Relaxed surfaces of Ta5Re3 (P4/mmm)

Miller indices refer to the conventional cell with roughly a = 3.2 Å, c = 13.1 Å. A slab's termination, or an adsorbate's site, needn't be the most stable one. Unless it was free, the lattice is the bulk crystal's, which may come from another functional.

A (213) slab (24 Re and 40 Ta atoms), relaxed in r2SCAN+rVV10 with the first 24 atoms held:
64
Lattice="7.1278 0 0 -1.4256 13.6609 0 0 0 25.5431" pbc="T T F"
Ta 1.426 12.449 10.78
Re 4.989 0.494 10.968
Ta 0 2.231 11.146
Re 2.138 3.969 11.324
Ta 4.277 5.675 11.512
Ta -0.713 7.568 11.638
Re 1.426 9.285 11.823
Ta 3.564 11.002 12.007
Ta 5.702 12.895 12.134
Re 2.138 0.941 12.322
Ta 4.277 2.678 12.5
Re 6.415 4.415 12.678
Ta 1.426 6.121 12.866
Ta 3.564 8.015 12.992
Re 5.702 9.731 13.177
Ta 0.713 11.448 13.361
Ta 2.851 13.341 13.488
Re 6.415 1.387 13.676
Ta 1.426 3.124 13.854
Re 3.564 4.861 14.031
Ta 5.702 6.567 14.22
Ta 0.713 8.461 14.346
Re 2.851 10.178 14.531
Ta 4.989 11.894 14.715
Ta 5.706 4.236 7.641
Ta 0.65 6.281 7.7
Re 2.825 7.829 7.966
Ta 4.902 9.506 8.049
Ta -0.092 11.602 8.186
Re 2.103 13.179 8.441
Ta 5.656 1.27 8.54
Re 0.63 3.091 8.731
Ta 2.802 4.713 8.767
Ta 4.986 6.623 8.905
Re -0.025 8.362 9.144
Ta 2.126 10.097 9.233
Ta 4.264 11.983 9.387
Re 0.669 0.017 9.623
Ta 2.823 1.774 9.715
Re 4.959 3.51 9.963
Ta 0.004 5.229 10.156
Ta 2.149 7.105 10.291
Re 4.276 8.839 10.468
Ta -0.708 10.567 10.635
Ta 1.42 0.11 14.858
Re 3.554 1.818 15.025
Ta 5.686 3.562 15.214
Re 0.707 5.311 15.355
Ta 2.849 7.023 15.58
Ta 4.984 8.927 15.742
Re 0.052 10.626 15.883
Ta 2.141 12.36 16.101
Ta 5.712 0.585 16.251
Re 0.75 2.294 16.352
Ta 2.868 4.051 16.598
Re 5.102 5.789 16.671
Ta 0.05 7.454 16.911
Ta 2.228 9.454 16.991
Re 4.303 11.156 17.031
Ta -0.615 12.729 17.309
Ta 2.896 1.151 17.463
Re 4.961 2.751 17.529
Ta 0.059 4.506 17.752
Re 2.041 6.213 17.847

A (001) slab (3 Re and 5 Ta atoms), relaxed in r2SCAN+rVV10 with the first 4 atoms held:
8
Lattice="3.1877 0 0 0 3.1877 0 0 0 26.1154" pbc="T T F"
Ta 0 0 10.606
Re 1.594 1.594 12.2
Ta 0 0 13.762
Ta 1.594 1.594 15.52
Ta 0 0 7.54
Re 1.594 1.594 8.986
Re 0 0 17.125
Ta 1.594 1.594 18.59

A (320) slab (36 Re and 60 Ta atoms), relaxed in r2SCAN+rVV10 with the first 40 atoms held:
96
Lattice="11.4933 0 0 0 12.9742 0 0 0 25.0671" pbc="T T F"
Ta 4.42 0 10.544
Ta 4.42 3.156 10.544
Re 4.42 6.487 10.544
Ta 4.42 9.818 10.544
Re 6.631 1.594 10.986
Ta 6.631 4.915 10.986
Ta 6.631 8.06 10.986
Re 6.631 11.38 10.986
Ta 8.841 0 11.428
Ta 8.841 3.156 11.428
Re 8.841 6.487 11.428
Ta 8.841 9.818 11.428
Re 11.051 1.594 11.87
Ta 11.051 4.915 11.87
Ta 11.051 8.06 11.87
Re 11.051 11.38 11.87
Ta 1.768 0 12.313
Ta 1.768 3.156 12.313
Re 1.768 6.487 12.313
Ta 1.768 9.818 12.313
Re 3.978 1.594 12.755
Ta 3.978 4.915 12.755
Ta 3.978 8.06 12.755
Re 3.978 11.38 12.755
Ta 6.189 0 13.197
Ta 6.189 3.156 13.197
Re 6.189 6.487 13.197
Ta 6.189 9.818 13.197
Re 8.399 1.594 13.639
Ta 8.399 4.915 13.639
Ta 8.399 8.06 13.639
Re 8.399 11.38 13.639
Ta 10.609 0 14.081
Ta 10.609 3.156 14.081
Re 10.609 6.487 14.081
Ta 10.609 9.818 14.081
Re 1.326 1.594 14.523
Ta 1.326 4.915 14.523
Ta 1.326 8.06 14.523
Re 1.326 11.38 14.523
Re 0.64 1.609 7.648
Ta 0.493 4.979 7.639
Ta 0.493 7.995 7.639
Re 0.64 11.366 7.648
Ta 2.66 0 7.937
Ta 2.645 3.093 7.923
Ta 2.645 9.881 7.923
Re 2.615 6.487 8.015
Ta 4.843 4.98 8.361
Ta 4.843 7.994 8.361
Re 4.853 1.618 8.464
Re 4.853 11.356 8.464
Ta 7.075 0 8.78
Ta 7.045 3.099 8.791
Ta 7.045 9.875 8.791
Re 7.017 6.487 8.88
Ta 9.24 4.939 9.163
Ta 9.24 8.035 9.163
Re 9.185 1.629 9.293
Re 9.185 11.345 9.293
Ta 11.456 0 9.612
Ta 11.467 3.155 9.631
Ta 11.467 9.819 9.631
Re 11.459 6.487 9.666
Re 2.211 1.597 10.14
Ta 2.206 4.9 10.113
Ta 2.206 8.074 10.113
Re 2.211 11.377 10.14
Ta 3.515 0 14.926
Ta 3.543 3.167 14.95
Re 3.53 6.487 14.934
Ta 3.543 9.807 14.95
Re 5.783 1.587 15.417
Ta 5.769 4.912 15.444
Ta 5.769 8.063 15.444
Re 5.783 11.387 15.417
Re 8.068 6.487 15.784
Ta 8.034 0 15.895
Ta 7.997 3.103 15.885
Ta 7.997 9.871 15.885
Re 10.222 1.61 16.173
Re 10.222 11.364 16.173
Ta 10.183 4.962 16.268
Ta 10.183 8.013 16.268
Re 0.892 6.487 16.609
Ta 0.895 0 16.732
Ta 0.893 3.074 16.722
Ta 0.893 9.9 16.722
Re 3.126 1.622 17.034
Re 3.126 11.352 17.034
Ta 3.088 4.961 17.144
Ta 3.088 8.013 17.144
Ta 5.231 3.079 17.449
Re 5.077 6.487 17.432
Ta 5.231 9.895 17.449
Ta 5.156 0 17.453

A (211) slab (24 Re and 40 Ta atoms), relaxed in r2SCAN+rVV10 with the first 24 atoms held:
64
Lattice="7.1278 0 0 -2.8511 13.0522 0 0 0 26.0622" pbc="T T F"
Ta 5.702 0.467 10.993
Ta 0.713 5.43 11.164
Ta 2.851 10.382 11.337
Re 0.713 2.13 11.527
Re 2.851 7.071 11.701
Re -2.138 12.013 11.875
Ta 2.851 3.76 12.065
Ta 4.989 8.712 12.238
Ta 2.851 0.623 12.41
Ta 4.989 5.586 12.581
Ta 0 10.538 12.754
Re 4.989 2.285 12.944
Re 0 7.227 13.118
Re 2.138 12.168 13.292
Ta 0 3.915 13.482
Ta 2.138 8.868 13.655
Ta 0 0.778 13.827
Ta 2.138 5.741 13.998
Ta 4.277 10.694 14.171
Re 2.138 2.441 14.361
Re 4.277 7.382 14.535
Re -0.713 12.324 14.709
Ta 4.277 4.071 14.899
Ta -0.713 9.023 15.072
Re 4.449 6.593 7.687
Re -0.596 11.519 7.851
Ta 4.31 3.254 7.999
Ta -0.738 8.204 8.042
Ta 4.269 0.127 8.263
Ta -0.722 5.159 8.346
Ta 1.392 10.117 8.512
Re 6.328 1.856 8.786
Re 1.326 6.803 8.934
Re 3.457 11.698 9.116
Ta 1.386 3.404 9.216
Ta 3.577 8.385 9.349
Ta 1.385 0.328 9.496
Ta 3.554 5.281 9.725
Ta -1.432 10.245 9.902
Re 3.526 1.979 10.103
Re -1.425 6.928 10.312
Re 0.7 11.862 10.49
Ta 5.703 3.615 10.654
Ta 0.71 8.572 10.809
Ta 4.263 0.933 15.232
Ta -0.718 5.88 15.411
Ta 1.434 10.839 15.582
Re 6.421 2.586 15.743
Re 1.458 7.531 15.962
Re 3.596 12.471 16.13
Ta 1.434 4.217 16.338
Ta 3.61 9.175 16.552
Ta 1.448 1.077 16.753
Ta 3.599 6.102 16.865
Ta -1.381 11.048 17.037
Re 3.662 2.761 17.118
Re -1.323 7.691 17.291
Re 0.793 12.595 17.434
Ta 5.728 4.335 17.711
Ta 0.74 9.273 17.779
Ta 5.686 1.276 17.967
Ta 0.677 6.259 18.063
Ta 2.85 11.24 18.252
Re 0.566 2.913 18.377

A (118) slab (24 Re and 40 Ta atoms), relaxed in r2SCAN+rVV10:
64
Lattice="4.508 0 0 0 22.2145 0 0 0 24.2575" pbc="T T F"
Ta 0 1.696 7.521
Ta 0 10.072 7.545
Ta 0 4.632 7.687
Re 0 7.428 7.724
Ta 0 13.004 7.717
Ta 0 18.474 7.694
Re 0 21.274 7.712
Re 0 15.774 7.764
Ta 2.254 0.008 8.743
Ta 2.254 2.894 8.805
Ta 2.254 8.377 8.754
Ta 2.254 11.258 8.844
Ta 2.254 16.716 8.816
Re 2.254 5.615 8.861
Re 2.254 13.955 8.89
Re 2.254 19.465 8.859
Re 0 3.796 10.135
Ta 0 6.56 10.106
Ta 0 20.425 10.108
Ta 0 1.059 10.187
Ta 0 9.425 10.203
Re 0 12.147 10.162
Ta 0 14.916 10.158
Re 0 17.692 10.168
Ta 2.254 4.713 11.409
Ta 2.254 18.574 11.418
Re 2.254 1.963 11.46
Ta 2.254 7.587 11.518
Re 2.254 10.32 11.466
Ta 2.254 13.075 11.461
Re 2.254 15.834 11.465
Ta 2.254 21.444 11.511
Ta 0 2.859 12.746
Ta 0 16.716 12.74
Re 0 0.126 12.797
Ta 0 5.729 12.84
Re 0 8.469 12.792
Ta 0 11.228 12.796
Re 0 13.983 12.791
Ta 0 19.59 12.849
Ta 2.254 1.029 14.07
Ta 2.254 3.878 14.15
Re 2.254 6.611 14.089
Ta 2.254 9.387 14.099
Re 2.254 12.156 14.096
Ta 2.254 14.878 14.055
Re 2.254 20.507 14.123
Ta 2.254 17.743 14.152
Re 0 4.838 15.398
Ta 0 7.587 15.442
Re 0 10.348 15.368
Ta 0 13.045 15.414
Re 0 18.688 15.397
Ta 0 2.081 15.514
Ta 0 15.926 15.504
Ta 0 21.409 15.452
Re 2.254 3.029 16.545
Re 2.254 8.529 16.494
Ta 2.254 11.299 16.541
Re 2.254 16.875 16.533
Ta 2.254 5.829 16.564
Ta 2.254 19.671 16.57
Ta 2.254 0.392 16.737
Ta 2.254 14.231 16.712

A (112) slab (15 Re and 25 Ta atoms), relaxed in r2SCAN+rVV10:
40
Lattice="4.508 0 0 0 13.735 0 0 0 25.4881" pbc="T T F"
Ta 0 9.448 7.6
Ta 0 4.023 8.139
Re 2.254 10.784 8.132
Re 2.254 5.411 8.626
Ta 0 12.292 8.558
Ta 0 6.865 9.005
Re 2.254 0.029 9.133
Ta 0 1.474 9.518
Ta 2.254 8.548 9.472
Ta 2.254 3.139 9.977
Re 0 10.008 10.103
Re 0 4.637 10.618
Ta 2.254 11.522 10.631
Ta 2.254 6.129 11.123
Re 0 13.031 11.162
Ta 2.254 0.775 11.646
Ta 0 7.778 11.687
Ta 0 2.421 12.211
Re 2.254 9.256 12.199
Re 2.254 3.908 12.744
Ta 0 10.776 12.744
Ta 0 5.396 13.277
Re 2.254 12.295 13.289
Ta 0 0.038 13.801
Ta 2.254 7.042 13.842
Re 0 8.521 14.327
Ta 2.254 1.688 14.365
Re 0 3.18 14.87
Ta 2.254 10.03 14.857
Re 0 11.544 15.385
Ta 2.254 4.678 15.511
Ta 0 6.343 15.97
Ta 2.254 13.004 16.016
Re 2.254 7.788 16.355
Ta 0 0.952 16.484
Re 2.254 2.405 16.862
Ta 0 9.26 16.93
Ta 0 3.794 17.349
Re 2.254 10.768 17.356
Ta 0 12.103 17.888

A (212) slab (24 Re and 40 Ta atoms), relaxed in r2SCAN+rVV10:
64
Lattice="7.1278 0 0 1.4256 13.2837 0 0 0 26.001" pbc="T T F"
Ta 1.431 3.607 7.639
Ta 3.503 5.624 7.91
Re 7.967 12.184 7.994
Ta 1.416 0.576 8.242
Re 5.696 7.135 8.325
Ta 7.767 8.824 8.541
Re 3.498 2.37 8.597
Ta 5.655 3.958 8.801
Ta 2.792 10.833 8.803
Ta 0.715 5.842 9.145
Re 4.892 12.491 9.236
Ta 5.682 0.93 9.429
Re 2.812 7.552 9.538
Ta 4.993 9.229 9.821
Re 0.687 2.632 9.878
Ta 2.859 4.322 10.247
Ta 7.13 11.129 10.16
Ta 5.003 6.171 10.561
Re 2.128 12.803 10.586
Ta 2.862 1.221 10.92
Re 7.132 7.875 10.914
Re 5.005 2.944 11.267
Ta 2.133 9.567 11.255
Ta 7.125 4.618 11.644
Ta 4.281 11.413 11.563
Re 6.426 13.104 11.946
Ta 2.132 6.483 11.967
Ta 7.122 1.528 12.319
Re 4.282 8.181 12.294
Ta 6.414 9.862 12.645
Re 2.133 3.246 12.659
Ta 4.282 4.925 13.023
Ta 1.42 11.724 12.978
Re 2.143 0.12 13.342
Ta 6.417 6.788 13.356
Ta 4.283 1.838 13.682
Re 1.42 8.468 13.707
Ta 3.571 10.167 14.034
Re 6.404 3.545 14.055
Ta 1.422 5.236 14.438
Ta 5.705 12.031 14.357
Re 6.399 0.422 14.734
Ta 3.569 7.083 14.746
Ta 1.415 2.145 15.081
Re 5.698 8.775 15.087
Re 3.575 3.847 15.415
Ta 7.827 10.479 15.44
Ta 5.7 5.521 15.841
Ta 2.844 12.328 15.754
Re 3.59 0.733 16.123
Ta 7.837 7.42 16.18
Re 2.89 9.097 16.463
Ta 5.723 2.435 16.572
Re 0.81 4.158 16.765
Ta 4.988 10.808 16.856
Ta 2.91 5.816 17.198
Ta 7.175 12.692 17.2
Re 0.779 0.996 17.404
Ta 5.063 7.826 17.46
Re 7.134 9.514 17.676
Ta 2.86 2.79 17.759
Re 4.863 4.465 18.007
Ta 2.199 11.025 18.091
Ta 4.271 13.043 18.362

A (111) slab (30 Re and 50 Ta atoms), relaxed in r2SCAN+rVV10:
80
Lattice="4.508 0 0 0 26.337 0 0 0 26.0037" pbc="T T F"
Ta 0 0.11 7.668
Re 2.254 1.612 7.91
Re 0 14.973 7.935
Ta 0 3.088 8.047
Ta 2.254 16.321 8.097
Ta 2.254 4.894 8.327
Ta 0 18.098 8.332
Re 0 6.356 8.673
Re 2.254 19.574 8.688
Ta 2.254 7.854 8.81
Ta 0 21.092 8.85
Ta 0 9.731 9.145
Ta 2.254 22.912 9.138
Re 2.254 11.176 9.478
Re 0 24.381 9.464
Ta 0 12.798 9.634
Ta 2.254 25.918 9.631
Re 2.254 14.364 9.928
Re 0 1.195 9.982
Ta 2.254 2.732 10.243
Ta 0 15.925 10.226
Ta 0 4.443 10.526
Ta 2.254 17.639 10.526
Re 2.254 6.002 10.775
Re 0 19.193 10.782
Ta 0 7.567 11.022
Ta 2.254 20.756 11.049
Ta 2.254 9.283 11.299
Ta 0 22.45 11.344
Re 0 10.815 11.586
Re 2.254 23.977 11.619
Ta 2.254 12.392 11.848
Ta 0 25.558 11.917
Re 0 13.957 12.143
Re 2.254 0.792 12.193
Ta 2.254 15.499 12.422
Ta 0 2.337 12.478
Ta 0 17.236 12.738
Ta 2.254 4.067 12.759
Re 0 5.62 13.002
Re 2.254 18.788 13.002
Ta 2.254 7.172 13.245
Ta 0 20.34 13.266
Ta 0 8.902 13.526
Ta 2.254 22.077 13.582
Re 2.254 10.447 13.811
Re 0 23.619 13.861
Ta 0 12.019 14.087
Ta 2.254 25.184 14.156
Re 0 0.425 14.418
Re 2.254 13.599 14.385
Ta 2.254 1.957 14.705
Ta 0 15.127 14.66
Ta 0 3.672 14.982
Ta 2.254 16.82 14.954
Re 2.254 5.238 15.228
Re 0 18.384 15.221
Ta 0 6.797 15.477
Ta 2.254 19.938 15.478
Ta 2.254 8.507 15.761
Ta 0 21.651 15.778
Re 0 10.044 16.021
Re 2.254 23.213 16.076
Ta 2.254 11.659 16.372
Ta 0 24.778 16.369
Re 2.254 0.063 16.526
Re 0 13.195 16.54
Ta 0 1.509 16.858
Ta 2.254 14.665 16.866
Ta 2.254 3.386 17.193
Ta 0 16.485 17.154
Re 0 4.884 17.331
Re 2.254 18.002 17.316
Ta 2.254 6.345 17.677
Ta 0 19.478 17.671
Ta 2.254 21.255 17.907
Ta 0 8.152 17.957
Re 2.254 9.628 18.094
Re 0 22.604 18.069
Ta 0 11.13 18.335

A (320) slab (36 Re and 60 Ta atoms), relaxed in r2SCAN+rVV10:
96
Lattice="11.4933 0 0 0 12.9742 0 0 0 25.5092" pbc="T T F"
Ta 0.536 5.02 7.643
Re 0.64 1.621 7.658
Ta 2.649 3.121 7.936
Ta 2.686 0.057 7.997
Re 2.698 6.41 8.077
Ta 2.73 9.866 8.068
Ta 4.869 4.942 8.37
Ta 4.85 7.976 8.369
Re 4.841 1.613 8.476
Re 4.818 11.343 8.472
Ta 7.059 -0.001 8.79
Ta 7.06 3.075 8.781
Ta 7.04 9.875 8.79
Re 7.044 6.454 8.88
Ta 9.254 4.928 9.167
Ta 9.244 7.977 9.211
Re 9.202 1.606 9.287
Re 9.21 11.346 9.318
Ta 0.001 3.156 9.622
Ta 11.442 9.839 9.629
Ta 11.455 12.951 9.564
Re 11.442 6.456 9.66
Re 2.214 1.602 10.146
Ta 2.217 4.9 10.128
Ta 2.191 8.072 10.087
Re 2.172 11.375 10.098
Ta 4.433 3.16 10.561
Re 4.432 6.484 10.566
Ta 4.425 9.805 10.553
Ta 4.429 12.967 10.571
Re 6.634 1.597 10.998
Ta 6.649 4.894 10.982
Ta 6.643 8.063 10.98
Re 6.636 11.373 11.001
Ta 8.848 3.155 11.408
Re 8.845 6.484 11.415
Ta 8.845 9.802 11.41
Ta 8.851 12.972 11.417
Ta 11.042 8.076 11.846
Re 11.06 1.588 11.865
Ta 11.038 4.914 11.862
Re 11.053 11.366 11.851
Ta 1.749 0 12.302
Ta 1.76 3.166 12.321
Re 1.761 6.498 12.312
Ta 1.754 9.809 12.304
Ta 3.975 8.063 12.744
Re 3.967 11.376 12.74
Re 3.99 1.599 12.769
Ta 3.981 4.911 12.765
Ta 6.208 0 13.207
Ta 6.203 3.165 13.205
Re 6.196 6.476 13.198
Ta 6.197 9.808 13.188
Ta 8.412 8.06 13.647
Re 8.39 11.386 13.644
Re 8.397 1.609 13.659
Ta 8.408 4.899 13.663
Ta 10.599 0.002 14.092
Ta 10.606 3.172 14.099
Re 10.605 6.491 14.094
Ta 10.602 9.819 14.102
Re 1.321 1.601 14.508
Ta 1.314 4.911 14.529
Ta 1.307 8.08 14.528
Re 1.322 11.377 14.511
Ta 3.527 0.007 14.938
Re 3.525 6.49 14.943
Ta 3.524 9.814 14.948
Ta 3.532 3.169 14.956
Re 5.785 1.6 15.412
Ta 5.766 4.902 15.423
Ta 5.74 8.074 15.381
Re 5.743 11.373 15.363
Re 8.008 6.518 15.849
Ta 7.995 0.023 15.945
Ta 8.008 3.135 15.88
Ta 7.956 9.818 15.887
Re 10.24 1.628 16.192
Re 10.248 11.369 16.222
Ta 10.206 4.997 16.298
Ta 10.196 8.046 16.342
Re 0.913 6.52 16.63
Ta 0.898 0.001 16.72
Ta 0.917 3.1 16.719
Ta 0.897 9.899 16.728
Re 3.139 1.631 17.037
Re 3.116 11.361 17.033
Ta 3.107 4.998 17.14
Ta 3.088 8.032 17.139
Ta 5.227 3.108 17.441
Re 5.259 6.564 17.432
Ta 5.271 12.918 17.512
Ta 5.308 9.853 17.573
Ta 7.42 7.954 17.867
Re 7.317 11.353 17.851

A (101) slab (24 Re and 40 Ta atoms), relaxed in r2SCAN+rVV10:
64
Lattice="6.3753 0 0 0 13.36 0 0 0 27.2824" pbc="T T F"
Re 0 6.254 7.708
Re 1.601 1.121 8.055
Re 4.774 1.121 8.055
Ta 0 9.588 8.393
Ta 3.188 9.629 8.366
Ta 1.548 4.462 8.652
Ta 4.828 4.462 8.652
Ta 0 12.653 8.94
Ta 3.188 12.672 8.965
Ta 1.595 7.447 9.327
Ta 4.781 7.447 9.327
Ta 0 2.302 9.737
Ta 3.188 2.327 9.728
Re 1.596 10.667 10.14
Re 4.78 10.667 10.14
Re 3.188 5.549 10.506
Re 0 5.533 10.576
Re 1.596 0.395 10.951
Re 4.779 0.395 10.951
Ta 0 8.764 11.339
Ta 3.188 8.773 11.342
Ta 1.59 3.626 11.72
Ta 4.785 3.626 11.72
Ta 0 11.834 12.097
Ta 3.188 11.834 12.095
Ta 1.595 6.685 12.47
Ta 4.78 6.685 12.47
Ta 3.188 1.54 12.842
Ta 0 1.539 12.85
Re 1.596 9.907 13.252
Re 4.779 9.907 13.252
Re 3.188 4.78 13.631
Re 0 4.777 13.651
Re 1.592 13.01 14.031
Re 4.784 13.01 14.031
Ta 0 8.017 14.44
Ta 3.188 8.018 14.432
Ta 1.593 2.873 14.813
Ta 4.783 2.873 14.813
Ta 0 11.083 15.187
Ta 3.188 11.083 15.186
Ta 1.597 5.931 15.562
Ta 4.778 5.931 15.562
Ta 0 0.784 15.941
Ta 3.188 0.793 15.943
Re 1.591 9.162 16.331
Re 4.784 9.162 16.331
Re 3.188 4.024 16.706
Re 0 4.008 16.776
Re 1.592 12.25 17.142
Re 4.783 12.25 17.142
Ta 3.188 7.256 17.545
Ta 0 7.23 17.554
Ta 1.593 2.11 17.955
Ta 4.782 2.11 17.955
Ta 0 10.245 18.317
Ta 3.188 10.265 18.342
Ta 1.64 5.095 18.63
Ta 4.735 5.095 18.63
Ta 0 13.288 18.916
Ta 3.188 13.329 18.889
Re 1.587 8.436 19.227
Re 4.789 8.436 19.227
Re 3.188 3.303 19.574

A (212) slab (24 Re and 40 Ta atoms), relaxed in r2SCAN+rVV10 with the first 24 atoms held:
64
Lattice="7.1278 0 0 1.4256 13.2837 0 0 0 25.72" pbc="T T F"
Ta 5.702 0.918 10.95
Re 2.851 7.56 10.95
Re 0.713 2.628 11.304
Ta 4.989 9.249 11.308
Ta 7.128 11.119 11.627
Ta 2.851 4.306 11.665
Ta 4.989 6.177 11.983
Re 2.138 12.798 11.988
Ta 2.851 1.224 12.342
Re 7.128 7.866 12.342
Re 4.989 2.934 12.696
Ta 2.138 9.555 12.701
Ta 4.277 11.425 13.019
Ta 7.128 4.612 13.057
Ta 2.138 6.483 13.376
Re 6.415 13.104 13.38
Ta 7.128 1.53 13.734
Re 4.277 8.172 13.734
Re 2.138 3.24 14.088
Ta 6.415 9.861 14.093
Ta 4.277 4.918 14.449
Ta 1.426 11.731 14.412
Re 2.138 0.126 14.773
Ta 6.415 6.789 14.768
Ta 1.414 10.264 7.618
Ta 4.272 3.275 7.674
Ta 6.372 5.341 7.934
Re 3.556 11.752 8.009
Ta 4.238 0.227 8.262
Re 1.399 6.885 8.327
Ta 3.495 8.55 8.545
Re 6.328 2.018 8.635
Ta 1.366 3.64 8.842
Ta 5.685 10.475 8.823
Ta 3.541 5.536 9.157
Re 7.809 12.136 9.218
Ta 1.401 0.614 9.465
Re 5.657 7.231 9.565
Re 3.527 2.315 9.903
Ta 7.828 8.938 9.886
Ta 2.858 10.792 10.247
Ta 5.701 4.006 10.263
Ta 0.718 5.856 10.582
Re 4.985 12.492 10.599
Ta 4.271 1.835 15.141
Re 1.427 8.474 15.131
Re 6.419 3.552 15.455
Ta 3.556 10.195 15.469
Ta 5.71 12.041 15.819
Ta 1.432 5.224 15.858
Re 6.47 0.443 16.15
Ta 3.551 7.116 16.212
Re 5.742 8.817 16.507
Ta 1.463 2.149 16.581
Re 3.689 3.87 16.808
Ta 7.839 10.514 16.891
Ta 5.756 5.519 17.216
Ta 2.9 12.417 17.188
Re 3.546 0.713 17.39
Ta 7.923 7.518 17.491
Re 2.854 9.231 17.698
Ta 5.766 2.49 17.761
Re 0.62 4.187 18.026
Ta 5.001 10.727 18.096

A (223) slab (30 Re and 50 Ta atoms), relaxed in r2SCAN+rVV10 with the first 32 atoms held:
80
Lattice="4.508 0 0 2.254 26.8149 0 0 0 26.4529" pbc="T T F"
Re 2.254 18.264 11.118
Re 2.254 9.875 11.262
Ta 2.254 1.349 11.369
Ta 4.508 19.786 11.515
Ta 4.508 11.418 11.664
Ta 4.508 3.051 11.812
Ta 2.254 21.488 11.958
Re 2.254 12.961 12.066
Re 2.254 4.572 12.209
Re 4.508 22.999 12.352
Ta 4.508 14.472 12.459
Ta 4.508 6.094 12.605
Ta 2.254 24.541 12.754
Ta 2.254 16.174 12.903
Ta 2.254 7.796 13.049
Re 4.508 26.084 13.156
Re 4.508 17.695 13.299
Re 4.508 9.307 13.443
Ta 4.508 0.78 13.55
Ta 2.254 19.217 13.696
Ta 2.254 10.85 13.845
Ta 2.254 2.482 13.994
Ta 4.508 20.919 14.14
Re 4.508 12.392 14.247
Re 4.508 4.004 14.39
Re 2.254 22.43 14.533
Ta 2.254 13.903 14.641
Ta 2.254 5.526 14.787
Ta 4.508 23.973 14.935
Ta 4.508 15.605 15.084
Ta 4.508 7.227 15.23
Re 2.254 25.516 15.337
Ta 4.508 4.363 7.618
Ta 2.254 22.806 7.735
Re 2.254 5.801 8.003
Re 4.508 24.181 8.156
Ta 4.508 7.242 8.289
Ta 2.254 25.72 8.457
Ta 2.254 9.035 8.715
Ta 2.254 17.442 8.706
Re 2.254 0.429 8.911
Re 4.508 18.869 9.082
Ta 4.508 1.891 9.188
Re 4.508 10.398 9.2
Ta 2.254 20.349 9.349
Ta 2.254 3.592 9.511
Ta 2.254 11.985 9.504
Ta 4.508 22.062 9.677
Re 4.508 5.152 10.033
Re 4.508 13.503 10.003
Re 2.254 23.567 10.186
Ta 2.254 14.989 10.277
Ta 2.254 6.685 10.43
Ta 4.508 16.705 10.61
Ta 4.508 25.116 10.583
Ta 4.508 8.368 10.871
Re 2.254 26.658 10.987
Re 2.254 17.138 15.476
Re 2.254 8.724 15.612
Ta 2.254 0.236 15.829
Ta 4.508 10.277 16.017
Ta 4.508 18.685 15.99
Ta 4.508 1.956 16.173
Ta 2.254 20.381 16.318
Re 2.254 11.816 16.413
Re 2.254 3.485 16.472
Re 4.508 21.85 16.601
Ta 4.508 4.913 16.915
Ta 4.508 13.329 16.932
Ta 2.254 23.373 17.063
Ta 2.254 15.047 17.251
Ta 2.254 6.694 17.41
Re 4.508 24.92 17.359
Re 4.508 16.522 17.518
Re 4.508 8.134 17.666
Ta 2.254 26.295 17.775
Ta 2.254 17.947 17.896
Ta 2.254 9.653 18.154
Re 4.508 11.19 18.441
Ta 2.254 12.581 18.856
